Relaxed structures: I4/mmm NbGa3(112) on Pm-3m MgPd(110)

3 cells of NbGa3(112) on 6 of MgPd(110), with [1-10] along [1-11]; the film is strained by +1.8% and +0.6% in the plane and −0.2% along its normal. The learned potential PET-MAD placed the film on the substrate, for up to three pairs of terminations. DFT then relaxed up to 6 Å on each side of the interface, with the rest of the substrate held and the rest of the film rigid, and the same atoms of each slab alone.

The interface (54 Ga, 36 Mg, 18 Nb and 36 Pd atoms), relaxed in r2SCAN+rVV10:
144
Lattice="3.1422 4.4437 0 -12.5688 8.8875 0 0 0 38.4" pbc="T T F"
Mg -3.143 2.223 6.617
Mg -0.001 2.223 6.617
Mg -9.427 6.667 6.617
Mg -6.285 6.667 6.617
Mg -3.143 6.667 6.617
Mg -9.427 11.111 6.617
Pd -4.713 4.445 6.846
Pd -1.571 4.445 6.846
Pd 1.571 4.445 6.846
Pd -10.997 8.888 6.846
Pd -7.855 8.888 6.846
Pd -4.713 8.888 6.846
Pd -1.571 2.221 8.907
Pd 1.571 2.221 8.907
Mg -3.142 4.442 8.943
Mg 0 4.442 8.943
Mg 3.142 4.442 8.943
Pd -7.855 6.664 8.907
Pd -4.713 6.665 8.907
Pd -1.571 6.664 8.907
Mg -9.427 8.886 8.943
Mg -6.284 8.886 8.943
Mg -3.142 8.886 8.943
Pd -7.855 11.108 8.907
Mg -3.142 2.222 11.127
Mg 0 2.222 11.127
Pd -4.713 4.444 11.127
Pd -1.571 4.444 11.127
Pd 1.571 4.444 11.127
Mg -9.427 6.666 11.127
Mg -6.284 6.666 11.127
Mg -3.142 6.666 11.127
Pd -10.998 8.887 11.127
Pd -7.855 8.887 11.127
Pd -4.713 8.887 11.127
Mg -9.427 11.109 11.127
Pd -1.569 2.226 13.339
Mg -3.149 4.439 13.337
Mg 0.005 4.444 13.335
Pd -1.582 6.655 13.344
Mg -12.555 8.893 13.331
Mg -9.418 8.881 13.343
Mg -6.3 8.879 13.338
Mg -3.16 8.868 13.347
Pd -10.974 11.119 13.332
Pd -7.85 11.11 13.345
Pd -7.861 6.65 13.352
Pd -4.741 6.644 13.368
Mg 0.044 2.236 15.535
Pd -1.568 4.438 15.537
Pd 1.591 4.483 15.535
Pd -4.752 8.836 15.538
Pd -10.996 8.889 15.524
Pd -7.859 8.87 15.548
Pd -4.72 4.402 15.554
Mg -6.329 6.618 15.627
Mg -3.161 6.635 15.583
Mg -0.009 6.664 15.555
Mg -9.423 11.115 15.593
Mg -6.284 11.092 15.621
Mg 0.007 0.043 17.747
Pd -1.506 2.295 17.732
Mg -3.144 4.397 17.742
Mg 0.021 4.498 17.721
Mg -6.287 8.849 17.75
Mg -3.168 8.805 17.724
Mg -9.466 8.86 17.727
Pd 1.556 2.312 17.825
Pd -7.917 11.052 17.839
Pd -4.743 6.545 17.851
Pd -1.593 6.617 17.861
Pd -7.827 6.629 17.969
Ga 0.088 6.571 19.834
Ga -0.205 1.9 19.986
Ga -3 6.933 20.008
Ga -11.323 8.052 19.981
Ga 1.347 4.054 20.138
Ga -4.511 4.767 20.128
Ga -4.391 9.639 20.073
Ga -8.623 7.813 20.188
Ga -7.174 9.962 20.152
Nb -1.569 4.395 20.259
Nb -5.822 7.346 20.297
Nb -9.915 10.367 20.271
Ga -1.744 6.224 22.336
Ga -0.371 3.556 22.38
Ga -3.31 3.964 22.373
Nb 1.103 5.846 22.379
Ga -4.566 6.504 22.391
Nb -3.099 8.801 22.376
Ga -11.727 9.901 22.368
Ga -10.115 12.138 22.406
Ga -7.536 6.942 22.45
Ga -5.963 9.159 22.454
Ga -8.797 9.532 22.463
Nb -7.262 11.776 22.451
Ga -1.919 7.973 24.634
Nb 0.684 2.816 24.708
Ga -2.195 3.181 24.675
Ga 2.246 5.042 24.66
Ga -0.637 5.401 24.666
Nb -3.509 5.766 24.704
Ga -6.381 6.134 24.695
Ga -4.809 8.357 24.696
Nb -7.69 8.733 24.727
Ga -10.592 9.12 24.695
Ga -6.12 10.957 24.688
Ga -9.014 11.339 24.704
Ga -1.057 2.377 26.963
Ga 0.512 4.595 26.963
Ga -2.37 4.969 26.963
Ga -5.247 5.339 26.963
Nb -0.796 7.189 26.961
Ga -3.678 7.557 26.963
Ga -6.56 7.932 26.963
Ga -9.436 8.302 26.963
Nb -4.986 10.152 26.961
Ga -7.867 10.52 26.963
Ga -10.749 10.894 26.963
Nb -9.175 13.114 26.961
Ga 0.303 6.414 29.216
Ga -3.887 9.376 29.216
Ga -8.076 12.339 29.216
Ga 0.092 1.586 29.267
Ga 1.64 3.777 29.269
Nb -1.212 4.151 29.251
Ga -4.097 4.549 29.267
Ga -2.549 6.74 29.269
Nb -5.401 7.114 29.251
Ga -8.287 7.511 29.267
Ga -6.739 9.702 29.269
Nb -9.591 10.076 29.251
Nb 1.479 5.58 31.374
Nb -2.71 8.542 31.374
Nb -6.9 11.505 31.374
Ga -2.974 3.662 31.524
Ga -1.328 5.987 31.531
Ga -7.163 6.624 31.524
Ga -5.518 8.95 31.531
Ga -11.353 9.587 31.524
Ga -9.707 11.912 31.531
Ga -0.042 3.322 31.857
Ga -4.232 6.285 31.857
Ga -8.422 9.247 31.857

The strained slab of I4/mmm NbGa3(112) alone (54 Ga and 18 Nb atoms), relaxed in r2SCAN+rVV10:
72
Lattice="3.1422 4.4437 0 -12.5688 8.8875 0 0 0 25.6" pbc="T T F"
Ga -0.009 6.615 6.806
Ga -4.198 9.578 6.806
Ga -8.388 12.54 6.806
Ga -0.254 1.861 7.091
Ga 1.25 3.988 7.091
Ga -4.443 4.824 7.091
Ga -2.94 6.95 7.092
Ga -8.633 7.787 7.091
Ga -7.129 9.912 7.092
Nb -1.558 4.377 7.233
Nb -5.747 7.34 7.233
Nb -9.937 10.302 7.233
Ga -0.364 3.533 9.384
Ga -3.304 3.93 9.353
Nb 1.135 5.806 9.372
Ga -1.718 6.173 9.354
Ga -4.554 6.496 9.384
Ga -7.494 6.892 9.353
Nb -3.055 8.769 9.372
Ga -5.908 9.136 9.354
Ga -8.743 9.458 9.384
Ga -11.683 9.855 9.353
Nb -7.244 11.731 9.371
Ga -10.097 12.098 9.353
Ga -2.174 3.148 11.649
Ga 2.282 4.994 11.625
Ga -0.604 5.368 11.649
Ga -6.364 6.11 11.649
Ga -1.907 7.957 11.625
Ga -4.794 8.33 11.649
Ga -10.553 9.072 11.649
Ga -6.097 10.919 11.625
Ga -8.983 11.293 11.649
Nb 0.708 2.775 11.685
Nb -3.482 5.737 11.685
Nb -7.672 8.7 11.685
Ga -1.034 2.342 13.928
Ga 0.535 4.56 13.928
Ga -2.347 4.934 13.928
Ga -5.223 5.304 13.928
Nb -0.773 7.154 13.927
Ga -3.654 7.522 13.928
Ga -6.536 7.897 13.928
Ga -9.413 8.267 13.928
Nb -4.962 10.117 13.927
Ga -7.844 10.485 13.928
Ga -10.726 10.859 13.928
Nb -9.152 13.079 13.927
Ga 0.116 1.551 16.232
Ga 1.664 3.742 16.234
Nb -1.188 4.116 16.216
Ga -4.074 4.514 16.232
Ga 0.326 6.379 16.181
Ga -2.526 6.705 16.234
Nb -5.378 7.079 16.216
Ga -8.264 7.476 16.232
Ga -3.864 9.341 16.181
Ga -6.715 9.667 16.234
Nb -9.567 10.041 16.216
Ga -8.053 12.304 16.181
Nb 1.503 5.545 18.339
Nb -2.687 8.507 18.339
Nb -6.876 11.47 18.339
Ga -2.95 3.627 18.49
Ga -1.305 5.952 18.496
Ga -7.14 6.589 18.49
Ga -5.494 8.915 18.496
Ga -11.329 9.552 18.49
Ga -9.684 11.877 18.496
Ga -0.019 3.287 18.822
Ga -4.209 6.25 18.822
Ga -8.398 9.212 18.822
